Relaxed structures: Pm-3n W(100) on P63mc AlN(10-10)

3 cells of W(100) on 5 of AlN(10-10), with [010] along [0001]; the film is strained by +2.6% and −1.3% in the plane and −0.2% along its normal. The learned potential PET-MAD placed the film on the substrate, for up to three pairs of terminations. DFT then relaxed up to 6 Å on each side of the interface, with the rest of the substrate held and the rest of the film rigid, and the same atoms of each slab alone.

The interface (Al70N70W60), relaxed in r2SCAN+rVV10:
200
Lattice="0 4.9718 0 -15.5079 0 0 0 0 43.2" pbc="T T F"
N -12.408 3.088 6.588
N -9.306 3.088 6.588
N -6.205 3.088 6.588
N -3.103 3.088 6.588
N -0.002 3.088 6.588
Al -12.409 4.838 6.784
Al -9.308 4.838 6.784
Al -6.206 4.838 6.784
Al -3.104 4.838 6.784
Al -0.003 4.838 6.784
N -13.96 0.605 7.417
N -10.858 0.605 7.417
N -7.757 0.605 7.417
N -4.655 0.605 7.417
N -1.553 0.605 7.417
Al -13.958 2.504 7.354
Al -10.856 2.504 7.354
Al -7.755 2.504 7.354
Al -4.653 2.504 7.354
Al -1.552 2.504 7.354
N -13.958 3.065 9.227
N -10.857 3.065 9.227
N -7.755 3.065 9.227
N -4.654 3.065 9.227
N -1.552 3.065 9.227
Al -13.958 4.949 9.264
Al -10.857 4.949 9.264
Al -7.755 4.949 9.264
Al -4.654 4.949 9.264
Al -1.552 4.949 9.264
N -12.408 0.586 10.114
N -9.306 0.586 10.114
N -6.205 0.586 10.114
N -3.103 0.586 10.114
N -0.002 0.586 10.114
Al -12.407 2.49 10.11
Al -9.306 2.49 10.11
Al -6.204 2.49 10.11
Al -3.103 2.49 10.11
Al -0.001 2.49 10.11
N -12.406 3.066 11.908
N -9.305 3.066 11.908
N -6.203 3.066 11.908
N -3.102 3.066 11.908
N 0 3.066 11.908
Al -12.406 4.963 11.908
Al -9.305 4.963 11.908
Al -6.203 4.963 11.908
Al -3.102 4.963 11.908
Al 0 4.963 11.908
N -13.957 0.58 12.804
N -10.855 0.58 12.804
N -7.754 0.58 12.804
N -4.652 0.58 12.804
N -1.551 0.58 12.804
Al -13.957 2.478 12.804
Al -10.855 2.478 12.804
Al -7.754 2.478 12.804
Al -4.652 2.478 12.804
Al -1.551 2.478 12.804
N -13.957 3.066 14.594
N -10.855 3.066 14.594
N -7.754 3.066 14.594
N -4.652 3.066 14.594
N -1.551 3.066 14.594
Al -13.957 4.963 14.594
Al -10.855 4.963 14.594
Al -7.754 4.963 14.594
Al -4.652 4.963 14.594
Al -1.551 4.963 14.594
N -12.406 0.58 15.49
N -9.305 0.58 15.49
N -6.203 0.58 15.49
N -3.102 0.58 15.49
N 0 0.58 15.49
Al -12.406 2.478 15.49
Al -9.305 2.478 15.49
Al -6.203 2.478 15.49
Al -3.102 2.478 15.49
Al 0 2.478 15.49
N -12.406 3.066 17.28
N -9.305 3.066 17.28
N -6.203 3.066 17.28
N -3.102 3.066 17.28
N 0 3.066 17.28
Al -12.406 4.963 17.28
Al -9.305 4.963 17.28
Al -6.203 4.963 17.28
Al -3.102 4.963 17.28
Al 0 4.963 17.28
N -13.957 0.58 18.176
N -10.855 0.58 18.176
N -7.754 0.58 18.176
N -4.652 0.58 18.176
N -1.551 0.58 18.176
Al -13.957 2.478 18.176
Al -10.855 2.478 18.176
Al -7.754 2.478 18.176
Al -4.652 2.478 18.176
Al -1.551 2.478 18.176
Al -4.675 0.003 19.972
Al -1.535 0 19.959
N -10.853 3.046 19.974
N -13.956 3.068 19.962
N -7.756 3.072 19.96
N -4.677 3.076 19.964
N -1.53 3.077 19.955
Al -10.853 4.947 19.983
Al -13.952 4.964 19.978
Al -7.757 4.967 19.984
N -3.101 0.603 20.792
Al -12.422 2.454 20.845
Al -3.099 2.487 20.801
N -15.496 0.591 20.871
N -12.394 0.557 20.906
N -9.31 0.564 20.916
N -6.227 0.597 20.907
Al -15.499 2.485 20.872
Al -9.285 2.462 20.852
Al -6.222 2.494 20.883
Al -3.087 0.011 22.566
N -12.424 3.024 22.626
N -9.276 3.037 22.63
N -3.09 3.124 22.551
Al -6.214 0.038 22.741
Al -0.004 0.026 22.69
N -15.489 3.121 22.659
N -6.238 3.128 22.674
Al -12.429 4.896 22.707
Al -9.287 4.905 22.712
N -4.579 0.66 23.418
N -1.599 0.654 23.43
Al -10.856 2.33 23.421
Al -4.599 2.54 23.456
Al -1.598 2.535 23.491
N -13.95 0.627 23.57
Al -13.943 2.531 23.647
N -10.861 0.411 23.689
N -7.805 0.648 23.697
Al -7.768 2.57 23.722
W -1.611 0.632 25.517
W -4.377 0.652 25.489
W -14.559 0.702 25.629
W -9.431 0.927 25.614
W -6.882 0.714 25.73
W -11.96 0.958 25.742
W -0.328 3.183 25.722
W -10.7 3.493 25.654
W -5.622 3.193 25.757
W -2.985 3.172 26.548
W -13.283 3.286 26.61
W -8.186 3.271 26.613
W -2.971 0.716 28.011
W -13.32 0.784 28.077
W -8.147 0.779 28.07
W -10.723 2.041 28.089
W -5.531 1.962 28.105
W -0.406 1.962 28.084
W -0.398 4.449 28.085
W -10.72 4.518 28.074
W -5.54 4.455 28.103
W -2.966 3.227 29.203
W -13.302 3.26 29.239
W -8.141 3.257 29.247
W -14.595 0.758 30.555
W -12.012 0.76 30.557
W -9.426 0.758 30.555
W -6.843 0.76 30.557
W -4.257 0.758 30.555
W -1.673 0.76 30.557
W -10.721 3.245 30.555
W -5.552 3.245 30.555
W -0.383 3.245 30.555
W -13.304 3.245 31.789
W -8.134 3.245 31.789
W -2.965 3.245 31.789
W -13.302 0.76 33.047
W -8.133 0.76 33.047
W -2.963 0.76 33.047
W -10.719 2.011 33.077
W -5.55 2.011 33.077
W -0.38 2.011 33.077
W -10.719 4.477 33.075
W -5.549 4.477 33.075
W -0.38 4.477 33.075
W -13.303 3.244 34.322
W -8.133 3.244 34.322
W -2.964 3.244 34.322
W -14.598 0.759 35.48
W -11.996 0.762 35.479
W -9.429 0.759 35.48
W -6.826 0.762 35.479
W -4.26 0.759 35.48
W -1.657 0.762 35.479
W -10.714 3.248 35.731
W -5.545 3.248 35.731
W -0.376 3.248 35.731
W -13.297 3.242 36.691
W -8.128 3.242 36.691
W -2.959 3.242 36.691

The strained slab of Pm-3n W(100) alone (W60), relaxed in r2SCAN+rVV10:
60
Lattice="0 4.9718 0 -15.5079 0 0 0 0 25.6" pbc="T T F"
W -10.87 3.101 7.235
W -5.701 3.101 7.235
W -0.532 3.101 7.235
W -14.757 0.615 7.37
W -12.15 0.616 7.371
W -9.588 0.615 7.37
W -6.981 0.616 7.371
W -4.419 0.615 7.37
W -1.812 0.616 7.371
W -13.457 3.102 8.225
W -8.287 3.102 8.225
W -3.118 3.102 8.225
W -13.456 0.616 9.716
W -8.287 0.616 9.716
W -3.117 0.616 9.716
W -10.871 1.873 9.708
W -5.702 1.873 9.708
W -0.532 1.873 9.708
W -10.871 4.331 9.709
W -5.702 4.331 9.709
W -0.533 4.331 9.709
W -13.456 3.102 10.878
W -8.286 3.102 10.878
W -3.117 3.102 10.878
W -14.746 0.615 12.185
W -12.163 0.617 12.188
W -9.577 0.615 12.185
W -6.993 0.617 12.188
W -4.407 0.615 12.185
W -1.824 0.617 12.188
W -10.872 3.102 12.186
W -5.702 3.102 12.186
W -0.533 3.102 12.186
W -13.454 3.101 13.42
W -8.285 3.101 13.42
W -3.116 3.101 13.42
W -13.453 0.617 14.678
W -8.284 0.617 14.678
W -3.114 0.617 14.678
W -10.87 1.867 14.708
W -5.7 1.867 14.708
W -0.531 1.867 14.708
W -10.869 4.334 14.706
W -5.7 4.334 14.706
W -0.531 4.334 14.706
W -13.453 3.101 15.953
W -8.284 3.101 15.953
W -3.115 3.101 15.953
W -14.749 0.616 17.111
W -12.146 0.618 17.11
W -9.58 0.616 17.111
W -6.977 0.618 17.11
W -4.41 0.616 17.111
W -1.808 0.618 17.11
W -10.865 3.105 17.362
W -5.696 3.105 17.362
W -0.526 3.105 17.362
W -13.448 3.099 18.322
W -8.279 3.099 18.322
W -3.109 3.099 18.322

The interface (Al70N70W60), relaxed in r2SCAN+rVV10:
200
Lattice="0 4.9718 0 -15.5079 0 0 0 0 43.2" pbc="T T F"
N -12.408 3.088 6.733
N -9.306 3.088 6.733
N -6.205 3.088 6.733
N -3.103 3.088 6.733
N -0.002 3.088 6.733
Al -12.409 4.838 6.929
Al -9.308 4.838 6.929
Al -6.206 4.838 6.929
Al -3.104 4.838 6.929
Al -0.003 4.838 6.929
Al -13.958 2.504 7.499
Al -10.856 2.504 7.499
Al -7.755 2.504 7.499
Al -4.653 2.504 7.499
Al -1.552 2.504 7.499
N -13.96 0.605 7.562
N -10.858 0.605 7.562
N -7.757 0.605 7.562
N -4.655 0.605 7.562
N -1.553 0.605 7.562
N -13.958 3.065 9.373
N -10.857 3.065 9.373
N -7.755 3.065 9.373
N -4.654 3.065 9.373
N -1.552 3.065 9.373
Al -13.958 4.949 9.409
Al -10.857 4.949 9.409
Al -7.755 4.949 9.409
Al -4.654 4.949 9.409
Al -1.552 4.949 9.409
N -12.408 0.586 10.259
N -9.306 0.586 10.259
N -6.205 0.586 10.259
N -3.103 0.586 10.259
N -0.002 0.586 10.259
Al -12.407 2.49 10.255
Al -9.306 2.49 10.255
Al -6.204 2.49 10.255
Al -3.103 2.49 10.255
Al -0.001 2.49 10.255
N -12.406 3.066 12.053
N -9.305 3.066 12.053
N -6.203 3.066 12.053
N -3.102 3.066 12.053
N 0 3.066 12.053
Al -12.406 4.963 12.053
Al -9.305 4.963 12.053
Al -6.203 4.963 12.053
Al -3.102 4.963 12.053
Al 0 4.963 12.053
N -13.957 0.58 12.949
N -10.855 0.58 12.949
N -7.754 0.58 12.949
N -4.652 0.58 12.949
N -1.551 0.58 12.949
Al -13.957 2.478 12.949
Al -10.855 2.478 12.949
Al -7.754 2.478 12.949
Al -4.652 2.478 12.949
Al -1.551 2.478 12.949
N -13.957 3.066 14.739
N -10.855 3.066 14.739
N -7.754 3.066 14.739
N -4.652 3.066 14.739
N -1.551 3.066 14.739
Al -13.957 4.963 14.739
Al -10.855 4.963 14.739
Al -7.754 4.963 14.739
Al -4.652 4.963 14.739
Al -1.551 4.963 14.739
N -12.406 0.58 15.635
N -9.305 0.58 15.635
N -6.203 0.58 15.635
N -3.102 0.58 15.635
N 0 0.58 15.635
Al -12.406 2.478 15.635
Al -9.305 2.478 15.635
Al -6.203 2.478 15.635
Al -3.102 2.478 15.635
Al 0 2.478 15.635
N -12.406 3.066 17.425
N -9.305 3.066 17.425
N -6.203 3.066 17.425
N -3.102 3.066 17.425
N 0 3.066 17.425
Al -12.406 4.963 17.425
Al -9.305 4.963 17.425
Al -6.203 4.963 17.425
Al -3.102 4.963 17.425
Al 0 4.963 17.425
N -13.957 0.58 18.321
N -10.855 0.58 18.321
N -7.754 0.58 18.321
N -4.652 0.58 18.321
N -1.551 0.58 18.321
Al -13.957 2.478 18.321
Al -10.855 2.478 18.321
Al -7.754 2.478 18.321
Al -4.652 2.478 18.321
Al -1.551 2.478 18.321
N -13.956 3.06 20.148
N -10.861 3.067 20.109
N -7.733 3.064 20.118
N -4.672 3.065 20.118
N -1.544 3.067 20.109
Al -10.867 4.958 20.089
Al -7.725 4.959 20.101
Al -4.681 4.959 20.101
Al -1.538 4.958 20.089
Al -13.957 4.969 20.155
N -9.3 0.592 20.907
N -3.105 0.591 20.906
N -12.378 0.578 21.042
N -0.027 0.579 21.043
Al -9.299 2.475 20.983
Al -3.107 2.474 20.982
N -6.202 0.572 21.054
Al -12.39 2.481 21.056
Al -6.202 2.476 21.071
Al -0.015 2.482 21.056
Al -9.286 4.948 22.629
Al -3.119 4.947 22.628
N -9.287 3.086 22.752
N -3.118 3.086 22.752
N -12.346 3.076 22.866
N -6.202 3.069 22.9
N -0.058 3.075 22.867
Al -12.284 4.967 22.852
Al -6.202 4.968 22.887
Al -0.12 4.967 22.852
N -13.956 0.61 23.538
N -7.822 0.592 23.621
N -4.581 0.592 23.622
N -10.687 0.61 23.706
N -1.718 0.609 23.703
Al -10.762 2.507 23.81
Al -7.785 2.515 23.808
Al -4.618 2.515 23.808
Al -1.643 2.506 23.81
Al -13.956 2.583 23.79
W -9.026 0.324 25.293
W -3.37 0.325 25.291
W -13.953 0.302 25.448
W -8.836 2.771 26.42
W -3.558 2.771 26.42
W -13.951 2.757 26.513
W -11.429 1.438 26.608
W -0.964 1.439 26.612
W -6.197 1.489 26.691
W -11.413 3.933 26.664
W -0.982 3.935 26.664
W -6.198 3.97 26.667
W -8.772 0.258 27.808
W -3.622 0.258 27.807
W -13.951 0.233 27.951
W -10.059 2.732 29.047
W -2.335 2.733 29.048
W -11.349 0.247 29.095
W -6.197 0.245 29.099
W -1.044 0.247 29.096
W -15.243 2.725 29.082
W -12.658 2.725 29.081
W -7.496 2.735 29.054
W -4.897 2.735 29.054
W -8.788 0.241 30.338
W -3.605 0.241 30.338
W -13.95 0.235 30.382
W -11.364 1.483 31.586
W -6.195 1.483 31.586
W -1.026 1.483 31.586
W -13.949 2.726 31.589
W -8.78 2.726 31.589
W -3.61 2.726 31.589
W -11.368 3.97 31.589
W -6.199 3.97 31.589
W -1.03 3.97 31.589
W -13.949 0.239 32.892
W -8.78 0.239 32.892
W -3.611 0.239 32.892
W -11.362 0.241 34.054
W -6.192 0.241 34.054
W -1.023 0.241 34.054
W -15.227 2.725 34.054
W -12.665 2.726 34.055
W -10.058 2.725 34.054
W -7.496 2.726 34.055
W -4.889 2.725 34.054
W -2.326 2.726 34.055
W -13.945 0.237 35.529
W -8.776 0.237 35.529
W -3.606 0.237 35.529
W -11.362 1.483 36.374
W -6.192 1.483 36.374
W -1.023 1.483 36.374
W -11.354 3.966 36.375
W -6.185 3.966 36.375
W -1.016 3.966 36.375
W -13.942 2.732 36.489
W -8.772 2.732 36.489
W -3.603 2.732 36.489

The strained slab of Pm-3n W(100) alone (W60), relaxed in r2SCAN+rVV10:
60
Lattice="0 4.9718 0 -15.5079 0 0 0 0 25.6" pbc="T T F"
W -13.949 0.252 7.288
W -8.78 0.252 7.288
W -3.611 0.252 7.288
W -13.949 2.738 8.3
W -8.78 2.738 8.3
W -3.611 2.738 8.3
W -11.364 1.488 8.439
W -6.193 1.488 8.438
W -1.024 1.488 8.439
W -11.365 3.989 8.438
W -6.197 3.989 8.438
W -1.028 3.989 8.438
W -13.949 0.252 9.666
W -8.78 0.252 9.666
W -3.611 0.252 9.666
W -11.364 0.252 10.918
W -6.195 0.252 10.918
W -1.026 0.252 10.918
W -15.239 2.738 10.878
W -12.659 2.738 10.878
W -10.07 2.738 10.878
W -7.49 2.738 10.878
W -4.9 2.738 10.878
W -2.321 2.738 10.878
W -13.949 0.252 12.201
W -8.78 0.252 12.2
W -3.61 0.252 12.2
W -11.363 1.495 13.408
W -6.194 1.495 13.408
W -1.025 1.495 13.408
W -13.948 2.738 13.411
W -8.778 2.738 13.411
W -3.609 2.738 13.411
W -11.367 3.982 13.411
W -6.198 3.982 13.411
W -1.028 3.982 13.411
W -13.948 0.251 14.714
W -8.779 0.251 14.714
W -3.61 0.251 14.714
W -11.361 0.253 15.877
W -6.191 0.253 15.877
W -1.022 0.253 15.877
W -15.226 2.736 15.876
W -12.664 2.738 15.877
W -10.057 2.736 15.876
W -7.495 2.738 15.877
W -4.888 2.736 15.876
W -2.325 2.738 15.877
W -13.944 0.249 17.35
W -8.775 0.249 17.35
W -3.605 0.249 17.35
W -11.361 1.495 18.196
W -6.191 1.495 18.196
W -1.022 1.495 18.196
W -11.353 3.977 18.197
W -6.184 3.977 18.197
W -1.014 3.977 18.197
W -13.941 2.744 18.311
W -8.771 2.744 18.311
W -3.602 2.744 18.311
